Relaxed structures from a DFT study of interstitial O in Al2O3 (R-3c)

They can include metastable forms, forms that only their symmetry keeps from distorting, and reference structures, such as a clean host or a free molecule. Many lattices were held, and may come from another functional. Learned potentials proposed many of the starting structures, and made any amorphous part.

A supercell with the defect (76 Al and 115 O atoms, charge +2), relaxed in HSE06:
191
Lattice="4.7596 10.9917 -4.3321 7.1393 -9.6178 -4.3321 -11.8989 -1.374 -4.3321" pbc="T T T"
Al 0.004 -0.003 -11.079
Al 0.01 -2.76 -10.601
Al -2.387 1.38 -10.597
Al 2.374 1.367 -10.586
O 1.652 -2.861 -9.753
O -0.711 -1.27 -9.753
O -3.334 0.007 -9.753
O 6.219 0 -9.75
O 4.027 1.258 -9.758
O -3.116 2.865 -9.754
O -3.096 5.382 -9.751
O -3.111 -5.373 -9.727
O -0.933 -4.108 -9.728
O -3.139 -2.834 -9.711
O 4.027 -1.262 -9.742
O 1.453 -0.005 -9.745
O -0.744 1.239 -9.731
O 1.647 2.844 -9.739
O -0.931 4.077 -9.736
Al -2.336 -1.354 -8.993
Al -4.745 -5.529 -8.886
Al 0.007 -5.5 -8.908
Al 2.376 -1.378 -8.913
Al 7.141 -1.372 -8.906
Al 0 2.718 -8.889
Al 4.76 2.75 -8.929
Al -4.762 2.821 -8.917
Al -2.39 6.852 -8.883
Al -4.88 0.177 -8.55
Al -4.762 -8.27 -8.423
Al -2.355 -4.15 -8.407
Al 2.379 -4.129 -8.434
Al 0 -0.009 -8.43
Al 4.747 0.006 -8.431
Al 9.525 0.001 -8.417
Al -2.372 4.114 -8.415
Al 2.372 4.111 -8.414
Al -4.757 8.251 -8.422
O -4.961 -2.443 -8.017
O -6.386 -2.483 -7.7
O -3.834 -9.63 -7.58
O -6.414 -8.359 -7.58
O -1.642 -8.365 -7.58
O -4.027 -6.811 -7.564
O 0.742 -6.765 -7.591
O -6.205 -5.484 -7.578
O -1.435 -5.512 -7.575
O 3.306 -5.504 -7.595
O 0.727 -4.235 -7.589
O 5.487 -4.234 -7.582
O -1.724 -2.602 -7.551
O 3.097 -2.635 -7.593
O 7.859 -2.627 -7.563
O 0.901 -1.38 -7.578
O 5.675 -1.371 -7.587
O 10.437 -1.368 -7.564
O -4.161 -1.3 -7.649
O -1.742 -0.16 -7.587
O -6.448 -0.056 -7.608
O 3.1 -0.11 -7.578
O 7.864 -0.109 -7.587
O -4.05 1.498 -7.601
O 0.707 1.465 -7.572
O 5.471 1.512 -7.618
O 10.244 1.484 -7.57
O -1.468 2.73 -7.575
O -6.219 2.773 -7.587
O 3.29 2.754 -7.59
O 8.059 2.755 -7.598
O -4.028 4.019 -7.585
O 0.719 3.996 -7.572
O 5.48 4.032 -7.6
O -6.41 5.615 -7.581
O -1.653 5.599 -7.567
O 3.119 5.603 -7.564
O -3.833 6.876 -7.59
O -6.407 8.133 -7.587
O -1.663 8.124 -7.553
O -4.024 9.724 -7.587
O 0.938 6.865 -7.545
O -3.921 -4.375 -7.449
Al 2.39 -6.878 -6.753
Al 4.748 -2.749 -6.792
Al 7.12 1.389 -6.812
Al -7.15 -6.878 -6.739
Al -2.354 -6.891 -6.732
Al 0.022 -2.773 -6.734
Al 9.512 -2.743 -6.734
Al -7.153 1.419 -6.743
Al -2.41 1.378 -6.745
Al 2.363 1.384 -6.747
Al -4.758 5.501 -6.743
Al -0.002 5.476 -6.72
Al 4.773 5.515 -6.735
Al -2.391 9.626 -6.727
Al -4.553 -3.032 -6.373
Al 0.008 -5.51 -6.262
Al 4.765 -5.512 -6.273
Al 2.371 -1.372 -6.266
Al 7.117 -1.354 -6.275
Al -9.527 2.756 -6.252
Al -4.768 2.751 -6.26
Al 4.734 2.8 -6.301
Al 7.156 6.885 -6.263
Al 2.391 -9.615 -6.249
Al -4.728 -5.632 -6.23
Al -2.236 -1.359 -6.16
Al -7.119 -1.29 -6.212
Al -0.017 2.742 -6.247
Al -2.383 6.863 -6.238
Al 2.388 6.869 -6.22
O -7.991 -2.741 -5.457
O 6.327 0.202 -5.511
O 6.389 2.721 -5.464
O 4.041 -9.73 -5.41
O 1.654 -8.132 -5.431
O 6.417 -8.138 -5.412
O -0.918 -6.877 -5.423
O 3.84 -6.873 -5.427
O -3.09 -5.634 -5.369
O 1.654 -5.613 -5.426
O 6.408 -5.612 -5.408
O -0.71 -4.011 -5.415
O 4.017 -4.026 -5.445
O 1.474 -2.754 -5.419
O 6.216 -2.749 -5.389
O -5.446 -1.576 -5.407
O -10.214 -1.48 -5.419
O -0.655 -1.482 -5.387
O 4.033 -1.489 -5.43
O -7.865 0.135 -5.405
O -3.123 0.066 -5.449
O 1.668 0.118 -5.405
O -0.934 1.347 -5.42
O -10.44 1.376 -5.41
O -5.678 1.358 -5.426
O 3.803 1.435 -5.448
O -7.867 2.644 -5.419
O -3.114 2.615 -5.421
O 1.63 2.642 -5.409
O -5.49 4.234 -5.42
O -0.735 4.228 -5.409
O 4.023 4.257 -5.415
O -3.306 5.491 -5.416
O 1.453 5.498 -5.4
O 6.215 5.531 -5.424
O -0.728 6.758 -5.407
O 4.039 6.773 -5.404
O 1.659 8.358 -5.404
O 6.441 8.371 -5.419
O 3.852 9.623 -5.407
O -5.461 -4.114 -5.345
O -3.188 -2.729 -5.335
Al 4.673 0.084 -4.685
Al 4.76 -8.242 -4.579
Al 2.363 -4.14 -4.586
Al -9.517 0.009 -4.562
Al -4.753 -0.011 -4.571
Al -2.385 4.114 -4.58
Al 2.373 4.128 -4.569
Al 4.777 8.253 -4.574
Al -2.316 -4.162 -4.513
Al 0.033 0.019 -4.545
Al 4.723 -2.852 -4.197
Al 2.377 -6.864 -4.107
Al 0.032 -2.736 -4.07
Al -7.129 1.374 -4.088
Al -2.367 1.372 -4.084
Al 2.369 1.403 -4.089
Al -0.001 5.497 -4.08
Al 4.744 5.513 -4.089
Al -4.765 -2.74 -3.897
O 3.113 -5.375 -3.263
O 3.151 -2.844 -3.262
O -6.205 -0.02 -3.267
O -1.445 -0.007 -3.253
O 3.349 0 -3.267
O -4.02 1.248 -3.263
O -1.644 2.856 -3.252
O 0.944 -4.107 -3.249
O -1.62 -2.863 -3.228
O -4.009 -1.257 -3.221
O 0.759 -1.252 -3.237
O 0.738 1.267 -3.241
O 3.099 2.873 -3.248
O 0.919 4.13 -3.235
O 3.101 5.395 -3.238
Al -2.347 -1.371 -2.384
Al 2.413 -1.363 -2.409
Al 0.004 2.752 -2.399
Al 0.022 0 -1.911
